Relaxed structures: TiGe2 on GaSb(001)

The contact is strained to fit the semiconductor's face, in one or more orientations, and the learned potential PET-MAD chose the terminations. DFT then relaxed each cell, with the semiconductor's middle held.

A periodic cell with two interfaces (Ga14Ge17Sb16Ti10), relaxed in r2SCAN:
57
Lattice="4.3361 4.3361 0 -4.3361 4.3361 0 -1.3361 1.9044 34.5058" pbc="T T T"
Ga -2.168 6.504 0.766
Ga 2.168 6.504 0.766
Sb -2.168 4.336 2.3
Sb 2.168 4.336 2.3
Ga 0 4.336 3.833
Ga 0 8.672 3.833
Sb 0 2.168 5.366
Sb 0 6.504 5.366
Ga -2.129 6.492 6.923
Ga 2.117 6.474 6.898
Sb -2.106 4.29 8.442
Sb 2.228 4.345 8.531
Ga 0.086 3.557 10.024
Ga -4.169 4.923 9.995
Sb -0.44 6.404 10.919
Ti 2.567 6.253 11.225
Ge -1.194 4.122 12.417
Ge 1.981 4.079 12.472
Ti 0.445 8.428 12.581
Ge -0.106 2.046 13.482
Ge 1.192 6.247 13.676
Ti -1.648 6.283 13.718
Ge -1.015 8.548 14.913
Ge -2.447 4.107 15.008
Ti 0.396 4.147 14.954
Ge -3.216 6.305 16.184
Ge -0.291 6.35 16.192
Ti 2.616 6.317 16.259
Ge 1.921 4.116 17.457
Ge -0.996 4.183 17.469
Ti 0.433 8.475 17.504
Ge -0.275 2.013 18.706
Ge 1.117 6.268 18.7
Ti -1.729 6.326 18.765
Ge -2.455 4.116 19.931
Ge -1.04 8.474 20.019
Ti 0.479 4.139 20.11
Ge -3.357 6.243 21.219
Ti 2.557 6.311 21.201
Ge -0.192 6.364 21.232
Ge -1.239 4.294 22.262
Ti 0.481 8.46 22.522
Sb 1.901 4.111 22.951
Sb 0.84 6.513 24.508
Sb -3.523 5.947 24.561
Ga -1.356 1.969 26.087
Ga -1.334 6.204 26.065
Sb -1.328 4.087 27.645
Sb -1.337 8.413 27.572
Ga -3.504 4.072 29.14
Ga 0.832 4.072 29.14
Sb -3.504 6.241 30.673
Sb 0.832 6.241 30.673
Ga -1.336 1.904 32.206
Ga -1.336 6.241 32.206
Sb -1.336 4.072 33.739
Sb -1.336 8.409 33.739

A periodic cell with two interfaces (Ga33Ge42Sb32Ti25), relaxed in r2SCAN:
132
Lattice="-8.6722 0 0 -4.3361 -8.6722 0 -2.8973 2.5794 38.7056" pbc="T T T"
Ga -10.84 -6.504 0.766
Ga -6.504 -6.504 0.766
Ga -6.504 -2.168 0.766
Ga -2.168 -2.168 0.766
Sb -10.84 -4.336 2.3
Sb -6.504 -4.336 2.3
Sb -6.504 0 2.3
Sb -2.168 0 2.3
Ga -8.672 -4.336 3.833
Ga -4.336 -4.336 3.833
Ga -8.672 0 3.833
Ga -4.336 0 3.833
Sb -8.672 -6.504 5.366
Sb -4.336 -6.504 5.366
Sb -8.672 -2.168 5.366
Sb -4.336 -2.168 5.366
Ga -10.839 -6.538 6.917
Ga -6.509 -6.504 6.927
Ga -6.494 -2.211 6.904
Ga -2.168 -2.049 6.885
Sb -10.811 -4.256 8.294
Sb -6.331 -0.085 8.446
Sb -6.574 -4.355 8.499
Sb -2.154 0.051 8.555
Ga -4.265 -4.412 9.826
Ga -8.527 -0.151 9.932
Ga -8.806 -4.447 10.023
Ga -4.246 -0.007 10.267
Sb -12.186 -6.515 11.292
Ga -9.429 -6.467 11.324
Sb -8.835 -2.284 11.671
Sb -4.669 -2.492 11.751
Ge -1.892 0.24 12.517
Sb -6.759 -5.091 12.594
Ti -4.592 -0.007 13.033
Ti -11.226 -4.413 13.074
Ti -6.804 -2.385 13.643
Ge -2.603 -1.823 13.679
Ti -13.397 -6.705 13.774
Ge -9.108 -6.005 13.782
Ge -6.963 0.243 14.167
Ge -4.749 -4.048 14.346
Ge -9.069 -3.347 14.507
Ge -6.965 -7.612 14.727
Ge -11.272 -5.764 15.231
Ge -4.716 -1.366 15.22
Ti -6.937 -5.028 15.436
Ti -9.082 -0.688 15.392
Ti -11.226 -3.074 16.005
Ti -9.122 -7.386 16.054
Ge -6.901 -2.391 16.228
Ge -13.435 -6.746 16.307
Ge -9.097 -4.697 16.828
Ge -2.581 -0.422 16.831
Ge -4.743 -4.053 17.037
Ge -6.948 0.258 16.984
Ge -9.071 -2.041 17.619
Ge -6.918 -6.361 17.708
Ti -11.265 -5.733 17.865
Ti -4.765 -1.397 17.852
Ti -6.916 -3.724 18.491
Ti -9.088 0.591 18.513
Ge -9.109 -7.421 18.681
Ge -11.258 -3.069 18.652
Ge -13.426 -5.396 19.317
Ge -6.92 -1.05 19.287
Ge -9.098 -4.745 19.494
Ge -2.586 -0.422 19.549
Ge -11.251 -7.046 20.149
Ge -4.708 -2.698 20.113
Ti -9.11 -2.035 20.231
Ti -6.945 -6.402 20.316
Ti -11.272 -4.393 20.907
Ti -4.769 -0.057 20.936
Ge -6.913 -3.733 21.097
Ge -9.097 0.6 21.141
Ge -9.102 -6.073 21.811
Ge -11.241 -1.723 21.87
Ge -13.433 -5.411 21.989
Ge -6.954 -1.029 21.964
Ge -9.095 -3.335 22.433
Ge -2.581 0.93 22.567
Ti -4.833 -2.712 22.712
Ti -11.271 -7.08 22.83
Ti -6.918 -5.004 23.406
Ti -9.114 -0.723 23.416
Ge -11.24 -4.367 23.503
Ge -4.749 -0.091 23.597
Ge -6.958 -2.334 24.245
Ge -13.422 -6.676 24.342
Ge -9.014 -6.057 24.545
Ti -9.199 -3.443 24.933
Ge -13.339 -4.039 24.975
Ti -2.684 0.992 25.098
Ge -10.722 -1.429 25.419
Ge -6.961 0.358 25.352
Ti -11.201 -5.587 25.788
Ti -4.828 -1.509 25.758
Ge -6.944 -4.126 26.154
Ti -7.958 -1.751 26.644
Ga -9.272 0.617 26.718
Ga -4.86 0.984 26.725
Ga -12.575 -3.82 27.426
Ga -9.918 -3.784 27.411
Sb -13.675 -6.045 28.583
Sb -5.06 -1.635 28.564
Sb -9.463 -6.045 28.782
Sb -9.443 -1.59 28.933
Ga -7.185 -6.073 30.165
Ga -11.636 -6.159 30.288
Ga -7.176 -1.822 30.271
Ga -11.696 -1.675 30.326
Sb -7.216 -3.97 31.797
Sb -11.584 -3.927 31.78
Sb -7.219 0.364 31.813
Sb -11.572 0.486 31.815
Ga -13.738 -3.925 33.34
Ga -9.401 -3.925 33.34
Ga -9.401 0.411 33.34
Ga -5.065 0.411 33.34
Sb -13.738 -6.093 34.873
Sb -9.401 -6.093 34.873
Sb -9.401 -1.757 34.873
Sb -5.065 -1.757 34.873
Ga -11.57 -6.093 36.406
Ga -7.233 -6.093 36.406
Ga -11.57 -1.757 36.406
Ga -7.233 -1.757 36.406
Sb -11.57 -3.925 37.939
Sb -7.233 -3.925 37.939
Sb -11.57 0.411 37.939
Sb -7.233 0.411 37.939

A periodic cell with two interfaces (Ga30Ge47Sb33Ti25), relaxed in r2SCAN:
135
Lattice="-8.6722 0 0 -4.3361 -8.6722 0 -1.4749 -1.2081 39.3467" pbc="T T T"
Ga -10.84 -6.504 0.766
Ga -6.504 -6.504 0.766
Ga -6.504 -2.168 0.766
Ga -2.168 -2.168 0.766
Sb -10.84 -8.672 2.3
Sb -6.504 -8.672 2.3
Sb -10.84 -4.336 2.3
Sb -6.504 -4.336 2.3
Ga -13.008 -8.672 3.833
Ga -8.672 -8.672 3.833
Ga -8.672 -4.336 3.833
Ga -4.336 -4.336 3.833
Sb -8.672 -6.504 5.366
Sb -4.336 -6.504 5.366
Sb -8.672 -2.168 5.366
Sb -4.336 -2.168 5.366
Ga -6.504 -6.556 6.914
Ga -10.841 -6.417 6.878
Ga -6.498 -2.222 6.87
Ga -2.173 -2.169 6.917
Sb -10.819 -8.655 8.253
Sb -6.5 -4.382 8.442
Sb -6.51 -8.71 8.498
Sb -10.838 -4.297 8.525
Ga -12.88 -8.723 9.866
Ga -8.788 -8.709 9.927
Ga -8.623 -4.304 10.026
Ga -4.377 -4.333 10.043
Sb -4.25 -6.607 11.525
Sb -8.822 -6.529 11.544
Sb -8.362 -2.12 11.596
Sb -4.669 -2.14 11.604
Ga -6.565 -7.645 12.44
Ga -2.185 -1.423 12.424
Ti -10.825 -8.378 12.49
Ti -6.542 -2.164 14.101
Ge -11.534 -6.498 14.161
Ti -8.711 -6.549 14.38
Ge -3.641 -2.371 14.45
Ge -9.383 -2.279 14.445
Ge -5.844 -6.585 14.561
Ge -7.176 -4.516 14.623
Ge -9.322 -8.927 14.677
Ge -12.335 -8.87 14.86
Ge -10.166 -4.554 15.013
Ti -6.573 -8.944 15.074
Ti -4.362 -4.627 15.165
Ge -10.179 -7.232 16.661
Ti -4.407 -7.218 16.737
Ge -7.342 -7.159 16.764
Ge -7.976 -2.927 16.767
Ti -2.26 -2.876 16.832
Ge -5.175 -2.83 16.767
Ge -11.61 -5.245 17.427
Ti -8.796 -5.194 17.443
Ge -9.472 -0.873 17.392
Ti -6.637 -0.841 17.383
Ge -3.708 -0.841 17.423
Ge -5.871 -5.207 17.465
Ge -11.678 -7.798 19.169
Ti -8.803 -7.818 19.207
Ge -5.898 -7.838 19.234
Ge -9.523 -3.469 19.194
Ti -6.629 -3.486 19.214
Ge -3.74 -3.507 19.204
Ge -5.207 -1.471 19.845
Ge -10.241 -5.822 19.913
Ge -7.373 -5.819 19.872
Ti -4.472 -5.836 19.905
Ge -8.071 -1.48 19.861
Ti -2.324 -1.482 19.857
Ti -13.159 -8.439 21.633
Ge -7.391 -8.436 21.631
Ge -5.238 -4.094 21.612
Ge -10.273 -8.438 21.678
Ti -11.013 -4.107 21.666
Ge -8.113 -4.114 21.68
Ge -9.576 -2.082 22.242
Ti -8.832 -6.452 22.333
Ge -11.749 -6.435 22.316
Ge -5.941 -6.441 22.328
Ti -6.686 -2.095 22.273
Ge -3.807 -2.103 22.284
Ge -9.639 -4.735 24.033
Ge -11.768 -9.097 24.114
Ti -8.839 -9.071 24.106
Ge -5.944 -9.005 24.081
Ti -6.733 -4.716 24.056
Ge -3.868 -4.716 24.156
Ti -2.382 -2.704 24.562
Ge -5.32 -2.7 24.685
Ge -10.324 -7.091 24.827
Ge -8.211 -2.771 24.811
Ti -4.483 -7.054 24.885
Ge -7.402 -7.035 24.876
Ge -2.944 -0.999 26.394
Ti -11.26 -5.265 26.476
Ge -5.434 -5.281 26.463
Ti -8.811 -0.984 26.496
Ge -8.513 -5.302 26.589
Ge -5.946 -1.095 26.602
Ge -9.985 -3.179 27.083
Ti -7.029 -3.321 27.249
Ti -8.781 -7.744 27.281
Ge -5.986 -7.652 27.264
Ge -11.599 -7.701 27.386
Sb -4.285 -3.415 28.179
Sb -7.959 -5.509 29.291
Sb -7.915 -1.38 29.265
Sb -8.015 -9.434 29.447
Sb -3.598 -5.866 29.482
Ga -1.417 -1.191 30.827
Ga -5.869 -5.623 30.92
Ga -10.059 -5.47 30.914
Ga -5.844 -1.147 30.934
Sb -5.81 -3.384 32.408
Sb -10.162 -3.322 32.44
Sb -5.804 -7.759 32.467
Sb -10.139 -7.652 32.462
Ga -12.315 -7.712 33.981
Ga -7.979 -7.712 33.981
Ga -7.979 -3.376 33.981
Ga -3.643 -3.376 33.981
Sb -7.979 -5.544 35.514
Sb -3.643 -5.544 35.514
Sb -7.979 -1.208 35.514
Sb -3.643 -1.208 35.514
Ga -10.147 -5.544 37.047
Ga -5.811 -5.544 37.047
Ga -5.811 -1.208 37.047
Ga -1.475 -1.208 37.047
Sb -10.147 -7.712 38.58
Sb -5.811 -7.712 38.58
Sb -10.147 -3.376 38.58
Sb -5.811 -3.376 38.58
